Relaxed structures: Pm-3m ScPt3(100) on Fm-3m LiF(100)

5 cells of ScPt3(100) on 10 of LiF(100), with [02-1] along [01-2]; the film is strained by −0.2% and −0.2% in the plane and +0.4% along its normal. The learned potential PET-MAD placed the film on the substrate, for up to three pairs of terminations. DFT then relaxed up to 6 Å on each side of the interface, with the rest of the substrate held and the rest of the film rigid, and the same atoms of each slab alone.

The interface (90 F, 90 Li, 45 Pt and 15 Sc atoms), relaxed in r2SCAN+rVV10:
240
Lattice="2.8046 8.4139 0 -8.4139 2.8046 0 0 0 43.2" pbc="T T F"
F -4.202 1.402 7.281
F -1.398 1.402 7.281
F -7.007 4.207 7.281
F -4.202 4.207 7.281
F -1.398 4.207 7.281
F -7.007 7.011 7.281
F -4.202 7.011 7.281
F -1.398 7.011 7.281
F 1.407 7.011 7.281
F -4.202 9.816 7.281
Li -5.608 2.803 7.364
Li -2.803 2.803 7.364
Li 0.002 2.803 7.364
Li -5.608 5.607 7.364
Li -2.803 5.607 7.364
Li 0.001 5.607 7.364
Li -5.608 8.412 7.364
Li -2.803 8.412 7.364
Li 0.001 8.412 7.364
Li -5.608 11.217 7.364
Li -4.203 1.404 9.297
Li -1.398 1.404 9.297
F -8.411 2.804 9.308
F -5.607 2.804 9.308
F -2.802 2.804 9.308
F 0.003 2.804 9.308
Li -7.007 4.209 9.297
Li -4.203 4.209 9.297
Li -1.398 4.209 9.297
F -5.607 5.609 9.308
F -2.802 5.609 9.308
F 0.003 5.609 9.308
Li -7.007 7.013 9.297
Li -4.203 7.013 9.297
Li -1.398 7.013 9.297
Li 1.407 7.013 9.297
F -5.607 8.413 9.308
F -2.802 8.413 9.308
F 0.003 8.413 9.308
Li -4.203 9.818 9.297
Li 0 0 11.297
F -4.207 1.402 11.297
F -1.402 1.402 11.297
Li -5.609 2.805 11.297
Li -2.805 2.805 11.297
Li 0 2.805 11.297
F -7.012 4.207 11.297
F -4.207 4.207 11.297
F -1.402 4.207 11.297
F 1.402 4.207 11.297
Li -5.609 5.609 11.297
Li -2.805 5.609 11.297
Li 0 5.609 11.297
F -4.207 7.012 11.297
F -1.402 7.012 11.297
F 1.402 7.012 11.297
Li -5.609 8.414 11.297
Li -2.805 8.414 11.297
Li 0 8.414 11.297
F -4.207 9.816 11.297
F 0 0 13.28
Li -4.207 1.402 13.28
Li -1.402 1.402 13.28
F -5.609 2.805 13.28
F -2.805 2.805 13.28
F 0 2.805 13.28
Li -7.012 4.207 13.28
Li -4.207 4.207 13.28
Li -1.402 4.207 13.28
Li 1.402 4.207 13.28
F -5.609 5.609 13.28
F -2.805 5.609 13.28
F 0 5.609 13.28
Li -4.207 7.012 13.28
Li -1.402 7.012 13.28
Li 1.402 7.012 13.28
F -5.609 8.414 13.28
F -2.805 8.414 13.28
F 0 8.414 13.28
Li -4.207 9.816 13.28
Li 0 0 15.263
F -4.207 1.402 15.263
F -1.402 1.402 15.263
Li -5.609 2.805 15.263
Li -2.805 2.805 15.263
Li 0 2.805 15.263
F -7.012 4.207 15.263
F -4.207 4.207 15.263
F -1.402 4.207 15.263
F 1.402 4.207 15.263
Li -5.609 5.609 15.263
Li -2.805 5.609 15.263
Li 0 5.609 15.263
F -4.207 7.012 15.263
F -1.402 7.012 15.263
F 1.402 7.012 15.263
Li -5.609 8.414 15.263
Li -2.805 8.414 15.263
Li 0 8.414 15.263
F -4.207 9.816 15.263
F 0 0 17.247
Li -4.207 1.402 17.247
Li -1.402 1.402 17.247
F -5.609 2.805 17.247
F -2.805 2.805 17.247
F 0 2.805 17.247
Li -7.012 4.207 17.247
Li -4.207 4.207 17.247
Li -1.402 4.207 17.247
Li 1.402 4.207 17.247
F -5.609 5.609 17.247
F -2.805 5.609 17.247
F 0 5.609 17.247
Li -4.207 7.012 17.247
Li -1.402 7.012 17.247
Li 1.402 7.012 17.247
F -5.609 8.414 17.247
F -2.805 8.414 17.247
F 0 8.414 17.247
Li -4.207 9.816 17.247
F -4.208 1.403 19.238
F -1.415 1.423 19.217
Li -5.598 2.803 19.235
Li -2.807 2.816 19.243
Li 0.001 2.817 19.235
F -6.99 4.22 19.218
F -4.177 4.228 19.25
Li -5.599 5.61 19.241
Li -2.806 5.61 19.178
Li -0.011 5.607 19.244
F -7.01 7.012 19.238
F 1.383 6.999 19.217
Li -5.611 8.401 19.234
Li -2.805 8.403 19.243
Li -0.013 8.416 19.234
Li 2.804 8.413 19.208
F -4.194 9.796 19.218
F -1.421 4.237 19.25
F -4.186 6.983 19.251
F -1.432 6.992 19.251
F 0.001 0.001 21.099
Li -1.408 1.438 21.178
F -5.573 2.811 21.196
F -0.003 2.841 21.193
Li -6.976 4.213 21.181
Li 1.367 7.005 21.179
F -5.604 8.38 21.195
F -0.035 8.411 21.192
Li -4.205 9.782 21.182
Li -4.208 1.404 21.252
F -2.783 2.881 21.279
Li -4.183 4.203 21.27
Li -1.396 4.231 21.268
F -5.534 5.59 21.28
F -0.074 5.63 21.28
Li -7.006 7.011 21.253
Li -4.214 6.99 21.273
Li -1.427 7.019 21.268
F -2.825 8.341 21.282
F -2.803 5.61 21.624
Li -0.001 0.002 22.972
F -4.204 1.403 23.122
F -1.339 1.399 23.063
F -7.017 4.145 23.068
F -7.008 7.013 23.122
F 1.407 7.076 23.064
F -4.271 9.824 23.07
Li -5.703 2.722 23.217
Li 0.084 2.71 23.204
Li -5.696 8.512 23.219
Li 0.097 8.5 23.205
Li -2.753 2.622 23.481
Li -5.794 5.562 23.49
Li 0.183 5.659 23.472
Li -2.85 8.602 23.483
Li -2.803 5.62 23.737
F -4.263 3.974 23.8
F -1.16 4.143 23.797
F -4.432 7.077 23.799
F -1.331 7.244 23.795
Sc -4.455 3.483 25.961
Sc -0.655 3.943 25.959
Sc -4.915 7.278 25.964
Sc -1.118 7.739 25.96
Pt -2.282 1.66 26.202
Sc -8.39 2.807 26.228
Pt -6.737 5.109 26.204
Pt 1.167 6.118 26.201
Pt -3.287 9.565 26.204
Pt -2.785 5.612 26.374
Pt -4.186 1.405 28.131
Pt -0.28 1.976 28.122
Pt -6.42 3.108 28.123
Pt -6.991 7.015 28.13
Pt 0.853 8.117 28.121
Pt -5.288 9.248 28.122
Pt -2.509 3.618 28.151
Pt -4.777 5.338 28.153
Pt -0.79 5.886 28.152
Pt -3.057 7.606 28.152
Pt -2.229 1.679 30.119
Sc -8.393 2.807 30.096
Sc -4.468 3.367 30.116
Sc -0.538 3.927 30.115
Pt -6.717 5.058 30.119
Pt -2.783 5.612 30.112
Pt 1.15 6.167 30.119
Sc -5.028 7.297 30.115
Sc -1.098 7.856 30.115
Pt -3.338 9.546 30.119
Pt -4.185 1.405 32.088
Pt -0.259 1.966 32.088
Pt -6.429 3.088 32.086
Pt -2.503 3.649 32.086
Pt -4.746 5.332 32.088
Pt -0.82 5.893 32.088
Pt -6.99 7.014 32.086
Pt -3.064 7.575 32.086
Pt 0.863 8.136 32.086
Pt -5.307 9.258 32.088
Pt -2.223 1.686 34.053
Sc -8.39 2.808 34.115
Sc -4.464 3.369 34.115
Sc -0.537 3.93 34.115
Pt -6.71 5.051 34.053
Pt -2.784 5.612 34.053
Pt 1.143 6.173 34.053
Sc -5.024 7.296 34.115
Sc -1.098 7.857 34.115
Pt -3.345 9.539 34.053
Pt -4.185 1.405 35.974
Pt -0.259 1.966 35.974
Pt -6.43 3.087 35.974
Pt -2.503 3.648 35.974
Pt -4.746 5.331 35.974
Pt -0.82 5.892 35.974
Pt -6.991 7.014 35.974
Pt -3.065 7.575 35.974
Pt 0.862 8.135 35.974
Pt -5.307 9.258 35.974

The strained slab of Pm-3m ScPt3(100) alone (45 Pt and 15 Sc atoms), relaxed in r2SCAN+rVV10:
60
Lattice="2.8046 8.4139 0 -8.4139 2.8046 0 0 0 23.04" pbc="T T F"
Sc -8.383 2.81 6.635
Sc -4.456 3.371 6.635
Sc -0.529 3.932 6.635
Sc -5.017 7.297 6.635
Sc -1.09 7.858 6.635
Pt -2.212 1.688 6.691
Pt -6.7 5.053 6.691
Pt -2.773 5.614 6.691
Pt 1.153 6.175 6.691
Pt -3.334 9.541 6.691
Pt -4.176 1.407 8.618
Pt -0.249 1.968 8.618
Pt -6.419 3.09 8.618
Pt -2.493 3.651 8.618
Pt -4.737 5.334 8.618
Pt -0.81 5.895 8.618
Pt -6.98 7.017 8.618
Pt -3.054 7.578 8.618
Pt 0.873 8.139 8.618
Pt -5.298 9.26 8.618
Pt -2.212 1.688 10.598
Sc -8.383 2.81 10.593
Sc -4.456 3.371 10.593
Sc -0.53 3.932 10.593
Pt -6.7 5.053 10.598
Pt -2.773 5.614 10.598
Pt 1.153 6.175 10.598
Sc -5.017 7.297 10.593
Sc -1.091 7.858 10.593
Pt -3.334 9.541 10.598
Pt -4.176 1.407 12.57
Pt -0.249 1.968 12.57
Pt -6.42 3.09 12.569
Pt -2.493 3.651 12.569
Pt -4.737 5.334 12.57
Pt -0.81 5.895 12.57
Pt -6.981 7.017 12.569
Pt -3.054 7.577 12.569
Pt 0.872 8.138 12.569
Pt -5.297 9.261 12.57
Pt -2.213 1.688 14.536
Pt -6.701 5.053 14.536
Pt -2.774 5.614 14.536
Pt 1.152 6.175 14.536
Pt -3.335 9.541 14.536
Sc -8.38 2.811 14.597
Sc -4.454 3.372 14.597
Sc -0.527 3.932 14.597
Sc -5.015 7.298 14.597
Sc -1.088 7.859 14.597
Pt -4.175 1.407 16.457
Pt -0.249 1.968 16.457
Pt -6.42 3.089 16.456
Pt -2.494 3.65 16.456
Pt -4.736 5.333 16.457
Pt -0.81 5.894 16.457
Pt -6.981 7.016 16.456
Pt -3.055 7.577 16.456
Pt 0.872 8.137 16.456
Pt -5.297 9.26 16.457

The interface (90 F, 90 Li, 45 Pt and 15 Sc atoms), relaxed in r2SCAN+rVV10:
240
Lattice="2.8046 8.4139 0 -8.4139 2.8046 0 0 0 43.2" pbc="T T F"
F -4.202 1.402 7.306
F -1.398 1.402 7.306
F -7.007 4.207 7.306
F -4.202 4.207 7.306
F -1.398 4.207 7.306
F -7.007 7.011 7.306
F -4.202 7.011 7.306
F -1.398 7.011 7.306
F 1.407 7.011 7.306
F -4.202 9.816 7.306
Li -5.608 2.803 7.388
Li -2.803 2.803 7.388
Li 0.002 2.803 7.388
Li -5.608 5.607 7.388
Li -2.803 5.607 7.388
Li 0.001 5.607 7.388
Li -5.608 8.412 7.388
Li -2.803 8.412 7.388
Li 0.001 8.412 7.388
Li -5.608 11.217 7.388
Li -4.203 1.404 9.321
Li -1.398 1.404 9.321
F -8.411 2.804 9.332
F -5.607 2.804 9.332
F -2.802 2.804 9.332
F 0.003 2.804 9.332
Li -7.007 4.209 9.321
Li -4.203 4.209 9.321
Li -1.398 4.209 9.321
F -5.607 5.609 9.332
F -2.802 5.609 9.332
F 0.003 5.609 9.332
Li -7.007 7.013 9.321
Li -4.203 7.013 9.321
Li -1.398 7.013 9.321
Li 1.407 7.013 9.321
F -5.607 8.413 9.332
F -2.802 8.413 9.332
F 0.003 8.413 9.332
Li -4.203 9.818 9.321
Li 0 0 11.321
F -4.207 1.402 11.321
F -1.402 1.402 11.321
Li -5.609 2.805 11.321
Li -2.805 2.805 11.321
Li 0 2.805 11.321
F -7.012 4.207 11.321
F -4.207 4.207 11.321
F -1.402 4.207 11.321
F 1.402 4.207 11.321
Li -5.609 5.609 11.321
Li -2.805 5.609 11.321
Li 0 5.609 11.321
F -4.207 7.012 11.321
F -1.402 7.012 11.321
F 1.402 7.012 11.321
Li -5.609 8.414 11.321
Li -2.805 8.414 11.321
Li 0 8.414 11.321
F -4.207 9.816 11.321
F 0 0 13.304
Li -4.207 1.402 13.304
Li -1.402 1.402 13.304
F -5.609 2.805 13.304
F -2.805 2.805 13.304
F 0 2.805 13.304
Li -7.012 4.207 13.304
Li -4.207 4.207 13.304
Li -1.402 4.207 13.304
Li 1.402 4.207 13.304
F -5.609 5.609 13.304
F -2.805 5.609 13.304
F 0 5.609 13.304
Li -4.207 7.012 13.304
Li -1.402 7.012 13.304
Li 1.402 7.012 13.304
F -5.609 8.414 13.304
F -2.805 8.414 13.304
F 0 8.414 13.304
Li -4.207 9.816 13.304
Li 0 0 15.287
F -4.207 1.402 15.287
F -1.402 1.402 15.287
Li -5.609 2.805 15.287
Li -2.805 2.805 15.287
Li 0 2.805 15.287
F -7.012 4.207 15.287
F -4.207 4.207 15.287
F -1.402 4.207 15.287
F 1.402 4.207 15.287
Li -5.609 5.609 15.287
Li -2.805 5.609 15.287
Li 0 5.609 15.287
F -4.207 7.012 15.287
F -1.402 7.012 15.287
F 1.402 7.012 15.287
Li -5.609 8.414 15.287
Li -2.805 8.414 15.287
Li 0 8.414 15.287
F -4.207 9.816 15.287
F 0 0 17.271
Li -4.207 1.402 17.271
Li -1.402 1.402 17.271
F -5.609 2.805 17.271
F -2.805 2.805 17.271
F 0 2.805 17.271
Li -7.012 4.207 17.271
Li -4.207 4.207 17.271
Li -1.402 4.207 17.271
Li 1.402 4.207 17.271
F -5.609 5.609 17.271
F -2.805 5.609 17.271
F 0 5.609 17.271
Li -4.207 7.012 17.271
Li -1.402 7.012 17.271
Li 1.402 7.012 17.271
F -5.609 8.414 17.271
F -2.805 8.414 17.271
F 0 8.414 17.271
Li -4.207 9.816 17.271
Li -0.001 0.001 19.258
F -4.207 1.404 19.258
F -1.401 1.403 19.258
Li -5.61 2.806 19.258
Li -2.806 2.804 19.256
Li -0.001 2.804 19.259
F -7.012 4.208 19.261
F -4.208 4.209 19.259
F -1.402 4.207 19.257
F 1.403 4.207 19.262
Li -5.61 5.611 19.26
Li -2.807 5.61 19.258
Li 0 5.608 19.257
F -4.208 7.011 19.261
F -1.403 7.011 19.258
F 1.403 7.01 19.258
Li -5.611 8.412 19.259
Li -2.807 8.413 19.257
Li -0.002 8.412 19.255
F -4.208 9.816 19.257
Li -4.205 1.401 21.249
Li -1.407 1.401 21.25
F -5.614 2.805 21.245
F -2.802 2.813 21.241
F -0.003 2.806 21.249
Li -1.402 4.204 21.239
F -2.801 5.608 21.249
F -0.004 5.604 21.247
Li -1.401 7.017 21.249
Li 1.397 7.012 21.249
F -2.811 8.416 21.241
F 0.002 8.412 21.233
Li -4.207 9.814 21.24
F -5.604 11.215 21.245
Li -7.011 4.213 21.254
Li -4.213 4.21 21.254
F -5.608 5.609 21.253
Li -7.01 7.008 21.262
Li -4.212 7.012 21.26
F -5.609 8.419 21.251
F -4.2 1.403 23.211
F -1.407 1.395 23.224
Li -8.41 2.808 23.197
Li -5.604 2.797 23.204
Li -2.816 2.807 23.206
Li -0.008 2.791 23.222
F -4.205 4.203 23.247
F 1.399 4.208 23.246
Li -2.796 5.618 23.201
Li -0.003 5.603 23.207
F -4.206 7.017 23.247
F -1.404 7.023 23.23
F 1.392 7.012 23.238
Li -5.625 8.424 23.222
Li -2.806 8.411 23.208
Li 0.001 8.418 23.215
F -7.013 4.207 23.251
F -1.402 4.204 23.273
Li -5.604 5.612 23.253
F -4.202 9.818 23.27
Pt -1.129 4.096 26.041
Pt -3.932 9.708 26.042
Pt -2.808 1.849 26.081
Pt -5.043 3.542 26.076
Pt -7.288 5.211 26.07
Pt -3.373 5.781 26.093
Pt 0.566 6.344 26.076
Pt -5.612 7.455 26.081
Pt -1.682 8.016 26.069
Pt 2.238 8.587 26.093
Sc -7.008 3.249 27.92
Sc -3.08 3.814 27.926
Sc 0.832 4.372 27.912
Sc -3.648 7.753 27.921
Sc 0.274 8.3 27.937
Pt -0.846 2.143 27.98
Pt -5.334 5.495 27.99
Pt -1.398 6.054 27.979
Pt -5.884 9.426 27.982
Pt -1.973 9.98 27.975
Pt -2.808 1.851 29.952
Pt -5.049 3.533 29.954
Pt -1.123 4.096 29.958
Pt -7.295 5.217 29.956
Pt -3.366 5.779 29.952
Pt 0.561 6.339 29.953
Pt -5.612 7.462 29.955
Pt -1.685 8.021 29.953
Pt 2.242 8.585 29.951
Pt -3.928 9.705 29.958
Pt -0.842 2.133 31.924
Sc -7.014 3.253 31.926
Sc -3.088 3.814 31.926
Sc 0.839 4.375 31.926
Pt -5.33 5.499 31.924
Pt -1.403 6.06 31.924
Sc -3.649 7.74 31.926
Sc 0.278 8.301 31.926
Pt -5.891 9.425 31.924
Pt -1.964 9.986 31.924
Pt -2.804 1.851 33.925
Pt -5.049 3.535 33.924
Pt -1.123 4.096 33.924
Pt -7.292 5.217 33.925
Pt -3.365 5.778 33.925
Pt 0.561 6.339 33.925
Pt -5.61 7.462 33.924
Pt -1.684 8.023 33.924
Pt 2.243 8.584 33.924
Pt -3.926 9.704 33.925
Pt -0.842 2.131 35.874
Pt -5.33 5.497 35.874
Pt -1.403 6.058 35.874
Pt -5.891 9.424 35.874
Pt -1.964 9.985 35.874
Sc -7.013 3.254 35.953
Sc -3.087 3.815 35.953
Sc 0.84 4.376 35.953
Sc -3.648 7.742 35.953
Sc 0.279 8.303 35.953

The strained slab of Pm-3m ScPt3(100) alone (45 Pt and 15 Sc atoms), relaxed in r2SCAN+rVV10:
60
Lattice="2.8046 8.4139 0 -8.4139 2.8046 0 0 0 23.04" pbc="T T F"
Pt -2.806 1.851 6.581
Pt -5.05 3.534 6.581
Pt -1.124 4.095 6.581
Pt -7.294 5.217 6.581
Pt -3.367 5.778 6.581
Pt 0.559 6.339 6.581
Pt -5.611 7.46 6.581
Pt -1.685 8.021 6.581
Pt 2.242 8.582 6.581
Pt -3.928 9.704 6.581
Sc -7.013 3.254 8.43
Sc -3.087 3.814 8.43
Sc 0.84 4.375 8.43
Sc -3.648 7.741 8.43
Sc 0.279 8.302 8.43
Pt -0.843 2.132 8.482
Pt -5.331 5.497 8.482
Pt -1.404 6.058 8.482
Pt -5.892 9.424 8.482
Pt -1.965 9.985 8.482
Pt -2.806 1.851 10.458
Pt -5.05 3.534 10.459
Pt -1.124 4.095 10.459
Pt -7.294 5.217 10.458
Pt -3.367 5.778 10.458
Pt 0.559 6.339 10.458
Pt -5.611 7.461 10.459
Pt -1.685 8.022 10.459
Pt 2.242 8.583 10.459
Pt -3.928 9.704 10.458
Pt -0.842 2.133 12.429
Sc -7.015 3.253 12.431
Sc -3.088 3.814 12.431
Sc 0.838 4.375 12.431
Pt -5.33 5.499 12.429
Pt -1.403 6.06 12.429
Sc -3.649 7.74 12.431
Sc 0.277 8.301 12.431
Pt -5.891 9.425 12.429
Pt -1.964 9.986 12.429
Pt -2.804 1.851 14.43
Pt -5.05 3.535 14.429
Pt -1.123 4.096 14.429
Pt -7.292 5.217 14.43
Pt -3.365 5.778 14.43
Pt 0.561 6.339 14.43
Pt -5.611 7.462 14.429
Pt -1.684 8.023 14.429
Pt 2.242 8.584 14.429
Pt -3.926 9.704 14.43
Pt -0.843 2.131 16.379
Pt -5.33 5.497 16.379
Pt -1.403 6.058 16.379
Pt -5.891 9.423 16.379
Pt -1.964 9.984 16.379
Sc -7.013 3.254 16.458
Sc -3.087 3.815 16.458
Sc 0.839 4.376 16.458
Sc -3.648 7.742 16.458
Sc 0.279 8.303 16.458
